Relaxed structures from a DFT study of interstitial H near the interface of amorphous Al2O3 on amorphous InGa3Zn2O8

They can include metastable forms and reference structures, such as a clean host or a free molecule. Learned potentials proposed many of the starting structures, and made any amorphous part.

A periodic cell (Al52Ga30HIn10O158Zn20, charge -1), relaxed in HSE06:
271
Lattice="11 0 0 0 11 0 0 0 25.3497" pbc="T T T"
Ga 8.368 3.94 0.229
O 7.889 9.372 0.21
O 0.295 9.914 0.309
In 2.558 3.934 0.401
Zn 3.602 0.645 0.648
Zn 7.574 0.319 0.697
O 5.65 7.211 0.713
Ga 5.543 5.29 0.948
Ga 9.605 9.086 0.942
Ga 3.375 7.396 1.012
O 3.691 5.512 1.108
O 8.948 5.49 1.15
O 5.774 3.201 1.195
In 10.979 6.18 1.225
O 1.487 7.648 1.156
O 3.331 9.944 1.537
O 2.977 2.31 1.619
O 8.977 2.854 1.601
Zn 10.934 2.868 1.682
O 0.311 0.961 1.78
Zn 1.456 10.182 1.982
O 6.271 0.372 2.147
O 8.96 10.556 2.127
O 9.871 7.798 2.332
O 0.738 4.481 2.361
Ga 6.029 2.104 2.604
O 5.964 5.513 2.797
Zn 8.331 6.447 2.783
O 3.928 7.8 2.79
O 7.232 8.012 3.12
Ga 10.202 0.373 3.228
Zn 8.683 3.671 3.282
Ga 3.83 9.79 3.318
Ga 2.819 2.019 3.411
Ga 5.614 7.275 3.359
In 7.247 10.026 3.443
O 2.658 0.246 3.654
O 0.32 9.872 3.654
O 4.633 2.504 3.871
O 7.249 2.462 3.939
Zn 4.743 4.56 3.897
O 0.95 6.746 3.946
Ga 10.714 8.105 3.963
Ga 1.278 4.834 4.091
O 9.982 1.903 4.295
O 8.675 5.241 4.298
O 5.363 9.829 4.326
Zn 2.784 7.182 4.361
O 1.812 2.972 4.565
O 3.113 5.248 4.681
O 8.62 10.725 4.87
O 2.949 8.986 5.018
Ga 8.285 1.557 5.224
O 5.138 7.285 5.184
Zn 1.621 10.443 5.189
Ga 5.499 2.475 5.571
O 5.892 4.294 5.596
O 9.877 7.915 5.562
O 0.532 4.693 5.831
Zn 10.676 2.925 5.92
Ga 4.613 8.947 5.947
H 2.435 0.655 6.074
O 6.66 1.185 6.142
In 7.784 5.026 6.195
Zn 4.76 5.88 6.399
O 8.732 2.901 6.509
In 2.423 3.834 6.549
Zn 10.713 6.34 6.551
In 9.142 9.575 6.628
O 0.242 10.174 6.63
O 4.108 2.527 6.787
O 4.676 10.481 7.016
O 7.134 9.148 7.211
Zn 1.699 0.58 7.503
O 0.927 2.467 7.485
O 9.162 5.732 7.475
Ga 6.458 10.841 7.46
O 1.189 7.115 7.585
O 3.563 5.143 7.727
O 6.262 6.031 7.65
O 4.173 8.111 7.806
Ga 0.729 8.819 7.806
O 8.678 0.27 8.057
Ga 4.489 1.963 8.484
In 8.03 2.273 8.495
O 10.016 8.993 8.636
O 6.152 1.216 8.744
Zn 2.833 6.763 8.668
O 2.005 9.748 8.682
Ga 3.891 9.871 8.65
In 6.158 7.852 8.754
O 3.24 0.781 8.981
Ga 5.423 4.879 8.959
O 7.095 4.035 9.098
Ga 0.335 2.7 9.233
Zn 8.752 5.159 9.246
O 9.622 3.243 9.543
O 5.506 9.72 9.64
O 4.473 3.362 9.672
Ga 9.549 10.862 9.722
O 0.142 0.889 9.793
O 1.571 3.944 9.854
O 4.829 6.338 9.974
O 7.723 7.29 10.001
Ga 9.427 7.931 10.015
Zn 1.847 0.092 10.268
O 10.014 6.252 10.415
Zn 6.319 0.253 10.583
O 8.22 0.975 10.581
O 2.056 6.952 10.631
Ga 3.055 3.367 10.831
O 9.708 9.479 11.088
In 0.71 5.415 11.159
O 2.874 9.814 11.259
O 2.428 1.778 11.552
In 9.132 2.546 11.669
Zn 7.81 6.272 11.77
Ga 4.418 6.382 11.768
Ga 2.158 8.298 11.914
O 10.953 3.531 12
O 5.315 1.007 12.079
O 3.529 4.688 12.054
O 8.197 4.418 12.177
Zn 3.632 0.169 12.431
O 6.057 6.883 12.453
Ga 1.08 1.548 12.844
O 10.297 1.106 12.902
Ga 9.824 9.085 12.906
O 3.482 7.497 12.98
O 8.492 7.793 13.025
O 0.615 8.321 13.033
O 0.606 5.635 13.29
Ga 6.173 1.837 13.432
O 1.987 0.066 13.525
O 8.015 2.093 13.647
Ga 6.739 8.221 13.568
O 5.979 3.645 13.709
Al 0.048 4.042 13.705
Zn 4.116 4.146 13.774
O 6.588 10.017 13.81
Al 7.817 4.052 13.858
O 1.289 2.857 14.093
Al 0.702 7.039 14.29
O 9.712 10.013 14.487
Ga 9.45 0.939 14.624
O 9.547 4.014 14.625
O 7.504 5.575 14.822
Al 3.747 7.495 14.827
O 4.22 5.706 15.03
O 5.524 1.343 15.143
O 5.787 7.603 15.119
O 3.397 9.292 15.107
Al 2.043 10.474 15.157
O 2.103 6.775 15.266
Al 6.495 10.832 15.338
O 10.35 7.269 15.361
O 3.317 3.43 15.514
Al 5.889 5.783 15.647
Al 8.784 6.484 15.745
O 8.078 0.378 15.937
O 10.563 1.904 15.93
Al 1.472 2.516 15.862
Al 2.575 5.123 15.898
Al 9.986 8.982 15.983
O 0.72 9.648 16.046
O 2.318 0.964 16.05
O 0.883 4.282 16.135
O 8.297 8.202 16.117
Al 4.82 2.694 16.176
Al 9.873 3.57 16.417
O 5.851 4.121 16.504
O 5.776 9.792 16.537
Al 4.11 9.353 16.746
Al 6.627 8.205 16.761
O 8.157 2.875 16.976
O 9.044 5.182 16.95
O 4.099 7.645 17.023
O 6.738 6.366 17.195
Al 7.377 4.423 17.376
Al 8.044 1.215 17.499
O 2.707 5.315 17.637
O 2.954 10.205 17.639
O 4.392 1.943 17.672
O 1.632 2.532 17.816
Al 1.211 9.624 17.774
Al 2.768 1.028 17.925
O 10.268 9.116 18.094
O 10.395 3.468 18.233
Al 1.249 4.35 18.238
Al 2.945 6.984 18.169
O 1.485 7.964 18.246
O 6.621 0.61 18.347
O 9.454 0.822 18.49
O 6.923 8.528 18.486
O 0.974 0.197 18.599
Al 0.018 1.807 18.553
O 0.201 5.747 18.575
Al 9.557 5.068 18.964
Al 7.337 6.829 18.953
Al 10.841 7.439 18.966
O 7.596 4.788 19.097
O 9.082 6.874 19.102
Al 5.225 1.545 19.218
Al 9.56 10.256 19.34
Al 6.463 10.049 19.419
O 4.794 9.358 19.64
O 3.489 0.927 19.672
O 3.548 6.813 19.794
O 1.94 4.263 20.042
O 6.054 2.907 20.128
O 6.043 6.439 20.105
O 8.067 10.098 20.218
O 0.558 1.886 20.265
Al 1.074 0.144 20.485
Al 6.225 4.698 20.532
O 5.805 0.461 20.633
Al 4.988 7.837 20.636
O 2.188 9.737 20.603
O 9.872 4.715 20.686
O 0.284 7.495 20.684
Al 3.86 10.462 20.683
Al 3.013 5.487 20.8
O 10.534 10.31 20.772
Al 1.388 3.05 21.222
O 4.443 4.591 21.369
Al 6.664 1.819 21.48
Al 0.138 5.827 21.543
Al 1.819 8.148 21.558
O 6.347 8.627 21.551
O 1.895 6.245 21.93
O 3.686 8.218 21.892
Al 7.709 9.587 21.88
O 8.339 2.354 21.968
O 7.267 4.882 22.033
Al 8.954 4.228 22.148
O 2.761 2.452 22.239
O 1.09 0.391 22.279
O 0.494 3.973 22.395
O 3.994 10.942 22.481
Al 4.214 3.384 22.642
Al 10.716 10.163 22.591
O 9.186 9.058 22.705
O 7.198 0.113 22.835
O 5.709 2.462 22.832
O 9.874 6.044 22.772
Al 2.557 0.832 23.04
O 0.9 8.825 23.059
Al 6.655 5.779 23.444
O 5.09 6.409 23.405
Al 8.521 1.37 23.456
Al 9.338 7.486 23.55
Al 4.294 7.924 23.495
Al 5.465 10.821 23.505
O 10.011 0.465 23.861
O 9.306 3.783 23.935
O 7.662 7.126 24.014
Al 0.074 3.937 24.068
O 5.485 9.158 24.115
O 4.112 3.502 24.396
O 2.965 8.046 24.63
O 2.128 0.589 24.692
Al 5.761 2.61 24.764
O 6.696 4.602 24.832
Al 1.139 8.419 24.834
O 5.165 0.882 24.873
O 7.58 1.918 24.857
O 0.966 5.105 25.007
O 10.333 7.729 24.992
O 0.478 2.564 25.085
Al 6.673 8.211 25.051
Al 0.403 0.751 25.199

A periodic cell (Al52Ga30HIn10O158Zn20, net moment 1 μB), relaxed in HSE06:
271
Lattice="11 0 0 0 11 0 0 0 25.3497" pbc="T T T"
Ga 8.363 3.942 0.218
O 7.854 9.349 0.22
O 0.275 9.903 0.267
In 2.498 3.898 0.387
Zn 7.528 0.295 0.686
Zn 3.583 0.722 0.67
O 5.612 7.174 0.726
Ga 5.53 5.205 0.93
Ga 3.432 7.297 0.943
Ga 9.572 9.085 0.913
O 3.673 5.454 1.12
O 8.935 5.507 1.113
O 5.761 3.166 1.189
In 10.961 6.196 1.212
O 1.521 7.728 1.166
O 8.95 2.868 1.602
O 0.309 1.008 1.732
O 2.939 2.323 1.684
Zn 10.902 2.893 1.655
Zn 1.392 9.657 1.887
O 3.12 10.419 2.01
O 8.979 10.538 2.125
O 6.279 0.337 2.185
O 0.722 4.504 2.321
O 9.882 7.804 2.316
Ga 6.051 2.084 2.606
O 3.948 7.899 2.688
O 5.978 5.488 2.76
Zn 8.313 6.394 2.762
Ga 10.258 0.406 3.138
O 7.251 7.993 3.091
Ga 5.621 7.263 3.244
Zn 8.703 3.625 3.326
Ga 2.832 2.082 3.457
Ga 3.9 9.765 3.468
In 7.308 10.002 3.466
O 0.367 9.861 3.608
O 4.652 2.53 3.851
Zn 4.769 4.574 3.904
O 0.978 6.77 3.88
O 7.243 2.436 3.971
Ga 10.691 8.073 3.963
Ga 1.237 4.848 4.058
O 9.964 1.881 4.263
O 8.693 5.235 4.296
Zn 2.839 7.13 4.312
O 5.445 9.794 4.411
O 2.962 0.477 4.49
O 1.717 2.966 4.548
O 3.086 5.201 4.626
O 8.653 10.674 4.932
O 2.99 8.938 4.986
O 5.079 7.212 5.071
Ga 8.298 1.502 5.24
Zn 1.528 10.196 5.151
H 3.466 0.674 5.3
Ga 5.542 2.488 5.554
O 5.902 4.294 5.606
O 10.003 8.01 5.629
O 0.509 4.728 5.798
Zn 10.662 2.951 5.883
Ga 4.695 8.85 5.982
O 6.641 1.146 6.138
In 7.812 5.008 6.209
Zn 4.808 5.881 6.401
O 8.728 2.867 6.507
In 2.417 3.88 6.511
Zn 10.743 6.348 6.61
O 4.028 2.417 6.665
In 9.056 9.544 6.708
O 0.546 10.278 6.744
O 4.504 10.485 6.944
O 6.994 9.149 7.146
O 0.924 2.515 7.449
Ga 6.289 10.826 7.438
O 9.184 5.731 7.489
O 1.312 7.08 7.509
O 6.298 6.03 7.644
O 3.622 5.103 7.71
O 4.216 8.068 7.737
Zn 1.396 0.633 7.795
Ga 0.816 8.756 7.862
O 8.744 0.223 8.101
Ga 4.385 1.939 8.411
In 7.999 2.239 8.495
O 10.059 8.852 8.499
Ga 3.824 9.81 8.618
O 6.072 1.212 8.707
Zn 2.872 6.707 8.709
In 6.151 7.831 8.782
O 3.097 0.743 8.853
Ga 5.42 4.846 8.94
O 2.032 9.494 8.971
O 7.091 4.019 9.101
Ga 0.337 2.774 9.231
Zn 8.754 5.144 9.257
O 9.611 3.23 9.54
O 5.47 9.752 9.55
O 4.434 3.314 9.622
O 0.222 0.879 9.676
O 1.583 3.985 9.848
Ga 9.548 10.945 9.795
O 4.814 6.323 9.947
O 7.74 7.323 9.992
Ga 9.455 7.928 9.964
Zn 1.914 0.065 10.376
O 10.033 6.256 10.398
Zn 6.251 0.284 10.566
O 8.182 1.026 10.577
O 2.119 6.932 10.667
Ga 3.055 3.364 10.83
O 9.763 9.494 11.019
In 0.721 5.439 11.182
O 2.968 9.83 11.381
O 2.413 1.774 11.536
In 9.111 2.599 11.678
Zn 7.808 6.311 11.764
Ga 4.396 6.385 11.76
Ga 2.186 8.308 11.931
O 10.955 3.55 12
O 3.553 4.672 12.046
O 5.302 1.042 12.088
O 8.194 4.461 12.18
O 6.042 6.924 12.41
Zn 3.665 0.175 12.568
Ga 1.066 1.572 12.84
O 10.285 1.112 12.855
Ga 9.835 9.102 12.869
O 3.477 7.474 13.007
O 8.475 7.847 12.982
O 0.615 8.331 13.02
O 0.612 5.649 13.302
Ga 6.179 1.867 13.435
Ga 6.716 8.247 13.549
O 1.961 0.101 13.551
O 8.021 2.117 13.645
O 5.987 3.675 13.713
Al 0.046 4.06 13.712
Zn 4.116 4.157 13.783
O 6.551 10.04 13.801
Al 7.816 4.087 13.863
O 1.284 2.871 14.092
Al 0.701 7.059 14.295
O 9.71 10.031 14.452
Ga 9.442 0.953 14.602
O 9.542 4.035 14.624
O 7.502 5.606 14.82
Al 3.739 7.502 14.845
O 4.212 5.713 15.043
O 5.516 1.363 15.14
O 5.779 7.617 15.109
O 3.375 9.309 15.105
Al 2.018 10.488 15.174
O 2.091 6.787 15.284
O 10.335 7.288 15.348
Al 6.482 10.848 15.335
O 3.308 3.437 15.517
Al 5.884 5.795 15.645
Al 8.775 6.501 15.757
O 8.074 0.38 15.925
O 10.553 1.91 15.91
Al 1.465 2.522 15.863
Al 2.566 5.13 15.901
Al 9.967 9.002 15.952
O 2.311 0.973 16.065
O 0.873 4.286 16.141
O 8.288 8.226 16.111
O 0.692 9.664 16.057
Al 4.81 2.707 16.182
Al 9.87 3.576 16.413
O 5.846 4.132 16.503
O 5.76 9.81 16.535
Al 6.614 8.221 16.749
Al 4.093 9.37 16.741
O 8.153 2.879 16.965
O 9.038 5.189 16.952
O 4.091 7.659 17.013
O 6.736 6.382 17.188
Al 7.373 4.423 17.372
Al 8.047 1.22 17.488
O 2.701 5.32 17.64
O 2.939 10.208 17.65
O 4.382 1.952 17.677
O 1.618 2.537 17.824
Al 1.189 9.628 17.788
Al 2.756 1.034 17.932
O 10.264 9.12 18.123
O 10.38 3.469 18.234
Al 1.245 4.353 18.238
Al 2.939 6.991 18.162
O 1.477 7.965 18.247
O 6.618 0.626 18.34
O 9.441 0.823 18.499
O 6.914 8.542 18.476
O 0.964 0.205 18.612
Al 0.007 1.812 18.567
O 0.194 5.745 18.588
Al 7.328 6.841 18.939
Al 9.546 5.068 18.962
Al 10.827 7.443 18.961
O 7.581 4.788 19.093
O 9.07 6.872 19.096
Al 5.216 1.558 19.22
Al 6.461 10.075 19.387
Al 9.543 10.255 19.354
O 3.486 0.934 19.679
O 4.809 9.366 19.658
O 3.55 6.819 19.787
O 1.948 4.262 20.039
O 6.037 2.919 20.139
O 6.046 6.451 20.105
O 8.044 10.072 20.228
O 0.548 1.891 20.281
Al 1.062 0.149 20.493
Al 6.224 4.707 20.522
O 5.808 0.471 20.632
Al 4.989 7.841 20.636
O 2.18 9.743 20.599
O 9.855 4.711 20.687
O 0.263 7.499 20.681
Al 3.854 10.469 20.681
Al 3.012 5.492 20.794
O 10.514 10.329 20.79
Al 1.395 3.055 21.22
O 4.44 4.607 21.39
Al 6.65 1.828 21.48
Al 0.129 5.825 21.528
Al 1.808 8.145 21.525
O 6.318 8.595 21.635
O 1.887 6.255 21.915
O 3.671 8.214 21.882
Al 7.688 9.572 21.892
O 8.324 2.349 21.976
O 7.257 4.879 22.034
Al 8.942 4.215 22.143
O 2.758 2.448 22.247
O 1.089 0.385 22.293
O 0.507 3.996 22.384
O 3.995 10.934 22.486
Al 10.703 10.174 22.597
Al 4.203 3.387 22.652
O 9.174 9.056 22.724
O 5.692 2.45 22.846
O 9.875 6.03 22.78
O 7.19 0.097 22.856
Al 2.56 0.826 23.042
O 0.892 8.82 23.032
Al 6.64 5.77 23.438
Al 8.516 1.361 23.461
O 5.074 6.41 23.459
Al 9.323 7.472 23.542
Al 4.297 7.936 23.469
Al 5.461 10.809 23.514
O 10.018 0.482 23.879
O 9.315 3.767 23.936
Al 0.078 3.988 24.05
O 7.653 7.105 24.03
O 5.455 9.156 24.16
O 4.093 3.48 24.415
O 2.968 8.058 24.633
O 2.151 0.563 24.704
Al 5.759 2.584 24.758
O 6.683 4.576 24.82
Al 1.122 8.402 24.765
O 5.159 0.856 24.903
O 7.569 1.902 24.862
O 0.965 5.173 24.99
O 10.34 7.715 24.983
O 0.563 2.616 25.063
Al 6.646 8.179 25.054
Al 0.432 0.766 25.221
